Relaxed structures: Pmmn CrSBr(001) on P42/mnm TiO2(101)

3 cells of CrSBr(001) on 2 of TiO2(101), with [010] along [010]; the film is strained by +3.2% and −3.3% in the plane and +0.1% along its normal. The learned potential PET-MAD placed the film on the substrate, for up to three pairs of terminations. DFT then relaxed up to 6 Å on each side of the interface, with the rest of the substrate held and the rest of the film rigid, and the same atoms of each slab alone.

The interface (18 Br, 18 Cr, 64 O, 18 S and 32 Ti atoms), relaxed in r2SCAN+rVV10:
150
Lattice="4.5875 0 0 0 10.9163 0 0 0 56" pbc="T T F"
O 0.961 1.795 6.735
O 1.33 4.523 6.736
O 0.961 7.253 6.735
O 1.33 9.981 6.736
Ti 0.228 0.342 7.54
Ti 2.066 3.07 7.54
Ti 0.228 5.8 7.54
Ti 2.066 8.528 7.54
O 3.197 1.435 8.179
O 3.683 4.165 8.181
O 3.197 6.893 8.179
O 3.683 9.623 8.181
O 0.923 0.213 9.212
O 1.37 2.943 9.213
O 0.923 5.671 9.212
O 1.37 8.401 9.213
Ti 2.401 1.361 9.892
Ti 4.48 4.089 9.89
Ti 2.401 6.819 9.892
Ti 4.48 9.547 9.89
O 3.674 2.569 10.681
O 3.206 5.298 10.681
O 3.674 8.027 10.681
O 3.206 10.756 10.681
O 1.404 1.347 11.65
O 1.404 6.805 11.65
O 0.891 4.076 11.651
O 0.891 9.534 11.651
Ti 0 2.554 12.418
Ti 2.294 5.283 12.418
Ti 0 8.012 12.418
Ti 2.294 10.741 12.418
O 3.689 0.998 13.174
O 3.192 3.727 13.174
O 3.689 6.456 13.174
O 3.192 9.185 13.174
O 0.898 2.507 14.147
O 1.396 5.237 14.147
O 0.898 7.966 14.147
O 1.396 10.695 14.147
Ti 0 0.952 14.904
Ti 2.294 3.681 14.904
Ti 0 6.41 14.904
Ti 2.294 9.139 14.904
O 3.192 2.125 15.66
O 3.689 4.854 15.66
O 3.192 7.583 15.66
O 3.689 10.312 15.66
O 0.898 0.905 16.633
O 1.396 3.634 16.633
O 0.898 6.363 16.633
O 1.396 9.092 16.633
Ti 2.294 2.078 17.389
Ti 0 4.807 17.389
Ti 2.294 7.536 17.389
Ti 0 10.265 17.389
O 3.192 0.522 18.146
O 3.689 3.251 18.146
O 3.192 5.98 18.146
O 3.689 8.71 18.146
O 1.396 2.032 19.119
O 0.898 4.761 19.119
O 1.396 7.49 19.119
O 0.898 10.219 19.119
Ti 2.294 0.476 19.875
Ti 0 3.205 19.875
Ti 2.294 5.934 19.875
Ti 0 8.663 19.875
O 3.187 4.404 20.647
O 3.699 7.129 20.639
O 3.182 9.86 20.642
O 3.696 1.677 20.651
O 1.382 0.458 21.603
O 0.914 3.186 21.611
O 1.389 5.911 21.612
O 0.905 8.641 21.604
Ti 0.091 1.678 22.406
Ti 2.206 4.39 22.418
Ti 0.091 7.11 22.389
Ti 2.201 9.856 22.379
O 3.671 0.075 23.078
O 3.216 2.804 23.113
O 3.675 5.526 23.094
O 3.203 8.254 23.058
O 0.922 1.602 24.105
O 1.385 4.34 24.116
O 0.902 7.069 24.101
O 1.383 9.79 24.09
Ti 2.49 8.113 24.728
Ti 4.392 10.828 24.746
Ti 2.507 2.646 24.802
Ti 4.379 5.391 24.785
O 3.277 6.707 25.535
O 3.591 9.416 25.511
O 3.306 1.227 25.563
O 3.594 3.975 25.584
Br 1.102 2.447 27.728
Br 1.149 6.049 27.735
Br 1.189 9.725 27.745
Cr 1.161 0.62 29.483
Cr 1.143 4.253 29.486
Cr 1.141 7.893 29.479
S 3.45 0.619 29.947
S 3.438 4.254 29.948
S 3.439 7.893 29.945
S 1.151 2.435 31.075
S 1.146 6.076 31.073
S 1.149 9.713 31.072
Cr 3.444 2.436 31.539
Cr 3.44 6.074 31.538
Cr 3.443 9.714 31.538
Br 3.442 0.616 33.286
Br 3.442 4.255 33.286
Br 3.442 7.894 33.286
Br 1.148 2.435 35.69
Br 1.148 6.074 35.69
Br 1.148 9.713 35.69
Cr 1.148 0.616 37.469
Cr 1.148 4.255 37.469
Cr 1.148 7.894 37.469
S 3.442 0.616 37.873
S 3.442 4.255 37.873
S 3.442 7.894 37.873
S 1.148 2.435 39.082
S 1.148 6.074 39.082
S 1.148 9.713 39.082
Cr 3.442 2.435 39.487
Cr 3.442 6.074 39.487
Cr 3.442 9.713 39.487
Br 3.442 0.616 41.265
Br 3.442 4.255 41.265
Br 3.442 7.894 41.265
Br 1.148 2.435 43.669
Br 1.148 6.074 43.669
Br 1.148 9.713 43.669
Cr 1.148 0.616 45.448
Cr 1.148 4.255 45.448
Cr 1.148 7.894 45.448
S 3.442 0.616 45.852
S 3.442 4.255 45.852
S 3.442 7.894 45.852
S 1.148 2.435 47.061
S 1.148 6.074 47.061
S 1.148 9.713 47.061
Cr 3.442 2.435 47.466
Cr 3.442 6.074 47.466
Cr 3.442 9.713 47.466
Br 3.442 0.616 49.244
Br 3.442 4.255 49.244
Br 3.442 7.894 49.244

The strained slab of Pmmn CrSBr(001) alone (18 Br, 18 Cr and 18 S atoms), relaxed in r2SCAN+rVV10:
54
Lattice="4.5875 0 0 0 10.9163 0 0 0 34.56" pbc="T T F"
Br 1.147 2.435 6.526
Br 1.147 6.074 6.526
Br 1.147 9.713 6.526
Cr 1.148 0.616 8.278
Cr 1.148 4.254 8.278
Cr 1.148 7.893 8.278
S 3.442 0.616 8.746
S 3.442 4.255 8.746
S 3.442 7.894 8.746
S 1.148 2.435 9.87
S 1.148 6.074 9.87
S 1.148 9.713 9.87
Cr 3.442 2.436 10.338
Cr 3.442 6.074 10.338
Cr 3.442 9.713 10.338
Br 3.442 0.617 12.089
Br 3.442 4.255 12.089
Br 3.442 7.894 12.089
Br 1.148 2.436 14.492
Br 1.148 6.075 14.492
Br 1.148 9.714 14.492
Cr 1.148 0.617 16.271
Cr 1.148 4.255 16.271
Cr 1.148 7.894 16.271
S 3.442 0.617 16.676
S 3.442 4.255 16.676
S 3.442 7.894 16.676
S 1.148 2.436 17.884
S 1.148 6.075 17.884
S 1.148 9.714 17.884
Cr 3.442 2.436 18.289
Cr 3.442 6.075 18.289
Cr 3.442 9.714 18.289
Br 3.442 0.617 20.068
Br 3.442 4.255 20.068
Br 3.442 7.894 20.068
Br 1.148 2.436 22.471
Br 1.148 6.075 22.471
Br 1.148 9.714 22.471
Cr 1.148 0.617 24.25
Cr 1.148 4.255 24.25
Cr 1.148 7.894 24.25
S 3.442 0.617 24.655
S 3.442 4.255 24.655
S 3.442 7.894 24.655
S 1.148 2.436 25.863
S 1.148 6.075 25.863
S 1.148 9.714 25.863
Cr 3.442 2.436 26.268
Cr 3.442 6.075 26.268
Cr 3.442 9.714 26.268
Br 3.442 0.617 28.047
Br 3.442 4.255 28.047
Br 3.442 7.894 28.047
